Relaxed structures from a DFT study of NH adsorbed on Si-terminated tetragonal MoSi2(112) precovered with 16.9 Si per nm²

They can include metastable forms and reference structures, such as a clean host or a free molecule. Learned potentials proposed many of the starting structures, and made any amorphous part.

A slab (HMo24NSi81), relaxed in rev-vdW-DF2 with the first 48 atoms held:
107
Lattice="12.8556 0 0 -3.222 9.6417 0 0 0 25" pbc="T T F"
Si 3.178 3.18 6
Si 9.606 3.18 6
Si -0.039 6.394 6
Si 6.389 6.394 6
Si 3.172 9.608 6
Si 9.6 9.608 6
Si 5.609 2.397 6.673
Si 12.036 2.397 6.673
Si 2.392 5.611 6.673
Si 8.82 5.611 6.673
Si -0.825 8.825 6.673
Si 5.603 8.825 6.673
Mo 1.581 1.583 7.321
Mo 8.009 1.583 7.321
Mo 4.793 4.797 7.321
Mo 11.22 4.797 7.321
Mo 1.576 8.011 7.321
Mo 8.004 8.011 7.321
Si 3.982 0.769 7.968
Si 10.41 0.769 7.968
Si 0.765 3.983 7.968
Si 7.193 3.983 7.968
Si 3.977 7.197 7.968
Si 10.404 7.197 7.968
Si 3.196 3.199 8.641
Si 9.624 3.199 8.641
Si -0.02 6.413 8.641
Si 6.407 6.413 8.641
Si 3.191 9.627 8.641
Si 9.619 9.627 8.641
Mo 5.597 2.385 9.289
Mo 12.024 2.385 9.289
Mo 2.38 5.599 9.289
Mo 8.808 5.599 9.289
Mo -0.836 8.813 9.289
Mo 5.591 8.813 9.289
Si 1.57 1.571 9.937
Si 7.997 1.571 9.937
Si 4.781 4.785 9.937
Si 11.209 4.785 9.937
Si 1.564 7.999 9.937
Si 7.992 7.999 9.937
Si 4 0.787 10.609
Si 10.428 0.787 10.609
Si 0.784 4.001 10.609
Si 7.212 4.001 10.609
Si 3.995 7.215 10.609
Si 10.423 7.215 10.609
Mo 3.184 3.186 11.289
Mo 9.604 3.179 11.282
Mo -0.009 6.387 11.306
Mo 6.41 6.427 11.315
Mo 3.161 9.621 11.266
Mo 9.62 9.635 11.252
Si 5.575 2.407 11.889
Si 12.03 2.415 11.89
Si 2.381 5.607 11.924
Si -0.811 8.78 11.912
Si 5.594 8.82 11.922
Si 8.843 5.579 11.998
Si 1.627 7.971 12.541
Si 8.026 8.087 12.467
Si 1.59 1.594 12.56
Si 7.985 1.588 12.608
Si 4.791 4.831 12.635
Si 11.171 4.794 12.717
Mo 10.415 0.861 13.204
Mo 7.119 3.972 13.217
Mo -2.37 7.254 13.182
Mo 4.013 7.263 13.21
Mo 4.054 0.727 13.297
Mo 0.822 3.957 13.279
Si 3.228 3.142 13.84
Si 9.461 3.191 13.849
Si 6.815 6.393 13.826
Si 3.171 9.548 13.781
Si 9.477 9.568 13.794
Si 0.029 6.391 13.911
Si 11.645 2.967 14.548
Si 2.916 5.365 14.538
Si -1.204 9.389 14.481
Si 5.962 2.145 14.63
Si 5.416 9.428 14.6
Si 8.762 7.391 15.078
Si 1.045 8.37 15.107
Si 1.25 2.533 15.418
Si 6.04 4.643 15.498
Si 11.092 0.108 15.571
Si -1.742 6.552 15.638
Si 5.377 6.945 15.618
Si 3.465 1.609 15.774
Si 8.196 3.757 15.849
Si 0.541 4.905 15.965
Si 3.127 7.604 16.047
Si -0.916 8.596 16.665
Si 4.461 9.513 16.812
Si -0.242 1.323 16.907
Si 6.862 2.067 16.873
Si -1.152 3.491 16.928
Si 9.884 4.987 16.921
Si 2.668 5.381 16.932
Si 4.719 3.29 16.98
Si 6.574 8.411 17.067
Si 8.864 7.59 17.544
N 9.249 6.007 18.197
Si -2.492 9.32 18.371
H 9.307 5.799 19.193

A slab (HMo24NSi81), relaxed in rev-vdW-DF2 with the first 48 atoms held:
107
Lattice="12.8556 0 0 -3.222 9.6417 0 0 0 25" pbc="T T F"
Si 3.178 3.18 6
Si 9.606 3.18 6
Si -0.039 6.394 6
Si 6.389 6.394 6
Si 3.172 9.608 6
Si 9.6 9.608 6
Si 5.609 2.397 6.673
Si 12.036 2.397 6.673
Si 2.392 5.611 6.673
Si 8.82 5.611 6.673
Si -0.825 8.825 6.673
Si 5.603 8.825 6.673
Mo 1.581 1.583 7.321
Mo 8.009 1.583 7.321
Mo 4.793 4.797 7.321
Mo 11.22 4.797 7.321
Mo 1.576 8.011 7.321
Mo 8.004 8.011 7.321
Si 3.982 0.769 7.968
Si 10.41 0.769 7.968
Si 0.765 3.983 7.968
Si 7.193 3.983 7.968
Si 3.977 7.197 7.968
Si 10.404 7.197 7.968
Si 3.196 3.199 8.641
Si 9.624 3.199 8.641
Si -0.02 6.413 8.641
Si 6.407 6.413 8.641
Si 3.191 9.627 8.641
Si 9.619 9.627 8.641
Mo 5.597 2.385 9.289
Mo 12.024 2.385 9.289
Mo 2.38 5.599 9.289
Mo 8.808 5.599 9.289
Mo -0.836 8.813 9.289
Mo 5.591 8.813 9.289
Si 1.57 1.571 9.937
Si 7.997 1.571 9.937
Si 4.781 4.785 9.937
Si 11.209 4.785 9.937
Si 1.564 7.999 9.937
Si 7.992 7.999 9.937
Si 4 0.787 10.609
Si 10.428 0.787 10.609
Si 0.784 4.001 10.609
Si 7.212 4.001 10.609
Si 3.995 7.215 10.609
Si 10.423 7.215 10.609
Mo 3.177 3.201 11.302
Mo 9.606 3.184 11.279
Mo -0.022 6.384 11.278
Mo 6.42 6.42 11.322
Mo 3.174 9.628 11.254
Mo 9.633 9.634 11.314
Si 5.578 2.419 11.89
Si 12.018 2.399 11.91
Si 2.36 5.592 11.925
Si -0.83 8.8 11.921
Si 5.607 8.808 11.93
Si 8.832 5.585 12.01
Si 1.595 8.012 12.348
Si 1.637 1.588 12.533
Si 8.022 8.085 12.525
Si 8.018 1.59 12.588
Si 4.786 4.849 12.629
Si 11.134 4.774 12.746
Mo 4.075 0.709 13.231
Mo 10.403 0.817 13.22
Mo 7.115 3.97 13.223
Mo 3.925 7.283 13.185
Mo 0.782 3.943 13.299
Mo -2.319 7.269 13.269
Si 3.228 9.641 13.74
Si 0.017 6.339 13.848
Si 9.426 3.138 13.881
Si 3.178 3.255 13.851
Si 6.751 6.396 13.872
Si 9.617 9.614 13.906
Si 5.942 2.151 14.643
Si 11.606 2.947 14.572
Si 2.893 5.472 14.609
Si -0.779 9.006 14.634
Si 1.65 8.004 14.715
Si 5.369 9.254 14.664
Si 8.713 7.384 15.027
Si 1.079 1.95 15.127
Si 5.972 4.589 15.493
Si 5.062 6.801 15.536
Si 3.437 1.689 15.593
Si 7.761 9.607 15.596
Si -1.686 6.366 15.704
Si 8.146 3.725 15.892
Si 0.405 4.87 15.902
Si 6.846 1.963 16.87
Si 11.627 3.428 16.929
Si 2.536 5.439 16.944
Si -0.911 8.326 16.893
Si 4.224 9.321 16.927
Si -0.387 1.2 16.966
Si 4.718 3.162 17.008
Si 2.214 7.861 16.985
Si 6.351 8.191 16.995
Si 9.756 5.011 17.053
Si 8.684 7.192 17.427
N 0.674 8.377 17.692
Si -2.735 8.99 18.267
H 0.636 8.549 18.701

A slab (HMo24NSi81), relaxed in rev-vdW-DF2 with the first 48 atoms held:
107
Lattice="12.8556 0 0 -3.222 9.6417 0 0 0 25" pbc="T T F"
Si 3.178 3.18 6
Si 9.606 3.18 6
Si -0.039 6.394 6
Si 6.389 6.394 6
Si 3.172 9.608 6
Si 9.6 9.608 6
Si 5.609 2.397 6.673
Si 12.036 2.397 6.673
Si 2.392 5.611 6.673
Si 8.82 5.611 6.673
Si -0.825 8.825 6.673
Si 5.603 8.825 6.673
Mo 1.581 1.583 7.321
Mo 8.009 1.583 7.321
Mo 4.793 4.797 7.321
Mo 11.22 4.797 7.321
Mo 1.576 8.011 7.321
Mo 8.004 8.011 7.321
Si 3.982 0.769 7.968
Si 10.41 0.769 7.968
Si 0.765 3.983 7.968
Si 7.193 3.983 7.968
Si 3.977 7.197 7.968
Si 10.404 7.197 7.968
Si 3.196 3.199 8.641
Si 9.624 3.199 8.641
Si -0.02 6.413 8.641
Si 6.407 6.413 8.641
Si 3.191 9.627 8.641
Si 9.619 9.627 8.641
Mo 5.597 2.385 9.289
Mo 12.024 2.385 9.289
Mo 2.38 5.599 9.289
Mo 8.808 5.599 9.289
Mo -0.836 8.813 9.289
Mo 5.591 8.813 9.289
Si 1.57 1.571 9.937
Si 7.997 1.571 9.937
Si 4.781 4.785 9.937
Si 11.209 4.785 9.937
Si 1.564 7.999 9.937
Si 7.992 7.999 9.937
Si 4 0.787 10.609
Si 10.428 0.787 10.609
Si 0.784 4.001 10.609
Si 7.212 4.001 10.609
Si 3.995 7.215 10.609
Si 10.423 7.215 10.609
Mo 3.189 3.182 11.301
Mo 9.598 3.181 11.29
Mo -0.007 6.387 11.314
Mo 6.413 6.421 11.293
Mo 3.164 9.625 11.276
Mo 9.616 9.632 11.263
Si 5.575 2.407 11.887
Si 12.015 2.413 11.901
Si 2.382 5.609 11.908
Si -0.807 8.78 11.908
Si 5.594 8.826 11.924
Si 8.841 5.583 11.989
Si 1.632 7.97 12.53
Si 8.024 8.092 12.473
Si 1.584 1.591 12.556
Si 7.991 1.606 12.6
Si 4.789 4.824 12.614
Si 11.168 4.785 12.734
Mo 10.389 0.852 13.233
Mo 7.118 3.986 13.213
Mo -2.353 7.247 13.198
Mo 4.024 7.249 13.173
Mo 4.064 0.723 13.3
Mo 0.813 3.96 13.275
Si 6.741 6.423 13.773
Si 3.186 9.535 13.773
Si 9.496 9.586 13.805
Si 3.197 3.136 13.861
Si 9.46 3.209 13.87
Si 0.059 6.361 13.928
Si 2.883 5.381 14.505
Si -1.171 9.325 14.457
Si 5.989 2.127 14.571
Si 11.644 2.911 14.564
Si 5.399 9.465 14.742
Si 8.733 7.367 14.995
Si 1.149 8.301 15.108
Si 1.194 2.505 15.43
Si 6.066 4.698 15.443
Si 11.111 0.081 15.604
Si 5.327 7.002 15.592
Si -1.704 6.56 15.683
Si 3.41 1.578 15.777
Si 8.229 3.906 15.893
Si 0.543 4.799 16.026
Si 3.148 7.578 16.303
Si -0.828 8.617 16.655
Si 6.922 2.127 16.821
Si 4.476 3.506 16.77
Si 11.618 3.489 16.939
Si -0.269 1.3 16.958
Si 2.681 5.292 16.951
Si 4.465 9.528 17.023
Si 9.846 5.144 17.076
Si 6.598 8.366 17.068
Si 8.883 7.369 17.436
N 5.697 2.824 17.889
Si -2.517 9.149 18.308
H 5.426 2.34 18.748

A slab (HMo24NSi81), relaxed in rev-vdW-DF2 with the first 48 atoms held:
107
Lattice="12.8556 0 0 -3.222 9.6417 0 0 0 25" pbc="T T F"
Si 3.178 3.18 6
Si 9.606 3.18 6
Si -0.039 6.394 6
Si 6.389 6.394 6
Si 3.172 9.608 6
Si 9.6 9.608 6
Si 5.609 2.397 6.673
Si 12.036 2.397 6.673
Si 2.392 5.611 6.673
Si 8.82 5.611 6.673
Si -0.825 8.825 6.673
Si 5.603 8.825 6.673
Mo 1.581 1.583 7.321
Mo 8.009 1.583 7.321
Mo 4.793 4.797 7.321
Mo 11.22 4.797 7.321
Mo 1.576 8.011 7.321
Mo 8.004 8.011 7.321
Si 3.982 0.769 7.968
Si 10.41 0.769 7.968
Si 0.765 3.983 7.968
Si 7.193 3.983 7.968
Si 3.977 7.197 7.968
Si 10.404 7.197 7.968
Si 3.196 3.199 8.641
Si 9.624 3.199 8.641
Si -0.02 6.413 8.641
Si 6.407 6.413 8.641
Si 3.191 9.627 8.641
Si 9.619 9.627 8.641
Mo 5.597 2.385 9.289
Mo 12.024 2.385 9.289
Mo 2.38 5.599 9.289
Mo 8.808 5.599 9.289
Mo -0.836 8.813 9.289
Mo 5.591 8.813 9.289
Si 1.57 1.571 9.937
Si 7.997 1.571 9.937
Si 4.781 4.785 9.937
Si 11.209 4.785 9.937
Si 1.564 7.999 9.937
Si 7.992 7.999 9.937
Si 4 0.787 10.609
Si 10.428 0.787 10.609
Si 0.784 4.001 10.609
Si 7.212 4.001 10.609
Si 3.995 7.215 10.609
Si 10.423 7.215 10.609
Mo 3.185 3.186 11.292
Mo 9.601 3.182 11.281
Mo -0.006 6.388 11.3
Mo 6.406 6.428 11.313
Mo 3.163 9.622 11.275
Mo 9.621 9.631 11.255
Si 5.578 2.411 11.888
Si 12.024 2.416 11.888
Si 2.381 5.608 11.924
Si -0.81 8.781 11.906
Si 5.595 8.823 11.925
Si 8.841 5.576 11.992
Si 1.59 1.595 12.55
Si 1.627 7.973 12.538
Si 8.023 8.084 12.47
Si 7.996 1.591 12.616
Si 4.787 4.829 12.632
Si 11.162 4.782 12.73
Mo 10.417 0.859 13.196
Mo 7.118 3.978 13.214
Mo -2.361 7.245 13.182
Mo 4.012 7.264 13.226
Mo 4.05 0.735 13.303
Mo 0.817 3.955 13.272
Si 3.212 3.134 13.848
Si 6.769 6.406 13.814
Si 3.178 9.558 13.783
Si 9.473 9.577 13.805
Si 9.45 3.195 13.872
Si 0.043 6.381 13.88
Si 11.641 2.911 14.534
Si 2.895 5.356 14.54
Si -1.203 9.359 14.457
Si 5.953 2.154 14.64
Si 5.412 9.489 14.641
Si 8.764 7.351 14.998
Si 1.038 8.356 15.079
Si 1.198 2.498 15.421
Si 6.01 4.628 15.475
Si 11.086 0.032 15.583
Si -1.681 6.512 15.646
Si 5.331 6.91 15.616
Si 3.429 1.576 15.787
Si 8.187 3.805 15.889
Si 0.504 4.884 15.964
Si 3.09 7.6 16.046
Si -0.879 8.599 16.639
Si 4.338 9.544 16.807
Si -0.288 1.27 16.936
Si 6.806 2.112 16.895
Si 4.647 3.317 16.947
Si 11.641 3.47 16.908
Si 2.628 5.376 16.935
Si 9.833 5.09 17.003
Si 6.74 8.153 17.055
Si 8.941 7.302 17.45
N 5.526 8.997 17.998
Si -2.525 9.139 18.311
H 5.76 9.573 18.808

A slab (Mo24Si81), relaxed in rev-vdW-DF2 with the first 48 atoms held:
105
Lattice="12.8556 0 0 -3.222 9.6417 0 0 0 25" pbc="T T F"
Si 3.178 3.18 6
Si 9.606 3.18 6
Si -0.039 6.394 6
Si 6.389 6.394 6
Si 3.172 9.608 6
Si 9.6 9.608 6
Si 5.609 2.397 6.673
Si 12.036 2.397 6.673
Si 2.392 5.611 6.673
Si 8.82 5.611 6.673
Si -0.825 8.825 6.673
Si 5.603 8.825 6.673
Mo 1.581 1.583 7.321
Mo 8.009 1.583 7.321
Mo 4.793 4.797 7.321
Mo 11.22 4.797 7.321
Mo 1.576 8.011 7.321
Mo 8.004 8.011 7.321
Si 3.982 0.769 7.968
Si 10.41 0.769 7.968
Si 0.765 3.983 7.968
Si 7.193 3.983 7.968
Si 3.977 7.197 7.968
Si 10.404 7.197 7.968
Si 3.196 3.199 8.641
Si 9.624 3.199 8.641
Si -0.02 6.413 8.641
Si 6.407 6.413 8.641
Si 3.191 9.627 8.641
Si 9.619 9.627 8.641
Mo 5.597 2.385 9.289
Mo 12.024 2.385 9.289
Mo 2.38 5.599 9.289
Mo 8.808 5.599 9.289
Mo -0.836 8.813 9.289
Mo 5.591 8.813 9.289
Si 1.57 1.571 9.937
Si 7.997 1.571 9.937
Si 4.781 4.785 9.937
Si 11.209 4.785 9.937
Si 1.564 7.999 9.937
Si 7.992 7.999 9.937
Si 4 0.787 10.609
Si 10.428 0.787 10.609
Si 0.784 4.001 10.609
Si 7.212 4.001 10.609
Si 3.995 7.215 10.609
Si 10.423 7.215 10.609
Mo 3.177 3.2 11.303
Mo 9.606 3.184 11.281
Mo -0.02 6.383 11.28
Mo 6.415 6.42 11.308
Mo 3.176 9.626 11.258
Mo 9.628 9.632 11.311
Si 5.585 2.418 11.888
Si 12.018 2.399 11.911
Si 2.365 5.588 11.927
Si -0.831 8.799 11.913
Si 5.607 8.813 11.925
Si 8.823 5.587 12.011
Si 1.59 8.024 12.365
Si 1.636 1.584 12.528
Si 8.015 8.077 12.529
Si 8.013 1.588 12.601
Si 4.785 4.84 12.617
Si 11.133 4.77 12.75
Mo 4.066 0.73 13.217
Mo 10.409 0.818 13.223
Mo 7.111 3.979 13.222
Mo 3.946 7.271 13.195
Mo 0.794 3.93 13.305
Mo -2.333 7.268 13.265
Si 0.017 6.33 13.84
Si 3.211 9.633 13.767
Si 9.43 3.142 13.88
Si 3.201 3.211 13.875
Si 6.666 6.417 13.856
Si 9.619 9.612 13.9
Si 5.909 2.179 14.64
Si 11.616 2.931 14.576
Si 2.875 5.449 14.598
Si -0.788 8.987 14.566
Si 1.731 7.9 14.748
Si 5.364 9.244 14.663
Si 8.675 7.384 15.031
Si 1.122 1.952 15.122
Si 5.982 4.617 15.496
Si 4.993 6.809 15.587
Si 7.762 9.616 15.605
Si 3.45 1.569 15.662
Si -1.659 6.409 15.709
Si 8.152 3.736 15.885
Si 0.405 4.867 15.883
Si -0.678 8.349 16.826
Si -0.342 1.209 16.95
Si 6.826 1.986 16.867
Si 11.646 3.431 16.935
Si 2.457 5.589 16.948
Si 4.101 9.317 16.901
Si 4.708 3.172 16.987
Si 9.78 5.021 17.044
Si 6.289 8.24 17.011
Si 1.923 8.016 17.083
Si 8.695 7.174 17.436
Si -2.614 8.953 18.117
